Relaxed crystal structures

InGa7Sb8 (F-43m), relaxed in HSE06+D3:
{"group": "F-43m", "cell": {"a": 12.19}, "sites": [["In", "4a", 0, 0, 0], ["Ga", "4b", 0.5, 0.5, 0.5], ["Ga", "24g", 0.0004, 0.25, 0.25], ["Sb", "16e", 0.3751, 0.3751, 0.3751], ["Sb", "16e", 0.8707, 0.8707, 0.8707]]}

CdAlSbTe (Pmn21), relaxed in HSE06+D3:
{"group": "Pmn2_1", "cell": {"a": 4.382, "b": 8.861, "c": 6.276}, "sites": [["Al", "2a", 0, 0.1165, 0], ["Sb", "2a", 0, 0.8882, 0.7333], ["Cd", "2a", 0, 0.6481, 1.0088], ["Te", "2a", 0, 0.3708, 0.7861]]}

CdGa4Sb4Se (R3m), relaxed in HSE06+D3:
{"group": "R3m", "cell": {"a": 4.273, "c": 52.532}, "sites": [["Cd", "3a", 0, 0, 0], ["Ga", "3a", 0, 0, 0.1981], ["Ga", "3a", 0, 0, 0.3987], ["Ga", "3a", 0, 0, 0.5979], ["Ga", "3a", 0, 0, 0.7983], ["Sb", "3a", 0, 0, 0.1481], ["Sb", "3a", 0, 0, 0.5479], ["Sb", "3a", 0, 0, 0.7482], ["Sb", "3a", 0, 0, 0.9478], ["Se", "3a", 0, 0, 0.3526]]}

CdGa4Sb4Se (Imm2), relaxed in HSE06+D3:
{"group": "Imm2", "cell": {"a": 4.271, "b": 21.336, "c": 6.066}, "sites": [["Cd", "2a", 0, 0, 0], ["Se", "2b", 0, 0.5, 0.766], ["Ga", "4d", 0, 0.2039, -0.0405], ["Ga", "4d", 0, 0.4001, -0.0218], ["Sb", "4d", 0, 0.102, 0.7229], ["Sb", "4d", 0, 0.3037, 0.7086]]}

CdAl4Sb4S (R3m), relaxed in HSE06+D3:
{"group": "R3m", "cell": {"a": 4.276, "c": 51.996}, "sites": [["Cd", "3a", 0, 0, 0], ["Al", "3a", 0, 0, 0.196], ["Al", "3a", 0, 0, 0.3938], ["Al", "3a", 0, 0, 0.5972], ["Al", "3a", 0, 0, 0.7949], ["Sb", "3a", 0, 0, 0.1453], ["Sb", "3a", 0, 0, 0.5464], ["Sb", "3a", 0, 0, 0.7441], ["Sb", "3a", 0, 0, 0.9474], ["S", "3a", 0, 0, 0.3504]]}

CdAl4Sb4S (I-4), relaxed in HSE06+D3:
{"group": "I-4", "cell": {"a": 9.463, "c": 5.995}, "sites": [["Cd", "2a", 0, 0, 0], ["S", "2c", 0, 0.5, 0.25], ["Al", "8g", 0.1882, 0.4062, 0.0183], ["Sb", "8g", 0.2137, 0.8948, 0.2624]]}

Ga4SnSb2Se (I-42m), relaxed in HSE06+D3:
{"group": "I-42m", "cell": {"a": 5.979, "c": 11.975}, "sites": [["Ga", "8i", 0.2468, 0.2468, 0.3779], ["Sn", "2a", 0, 0, 0], ["Sb", "4d", 0, 0.5, 0.25], ["Se", "2b", 0, 0, 0.5]]}
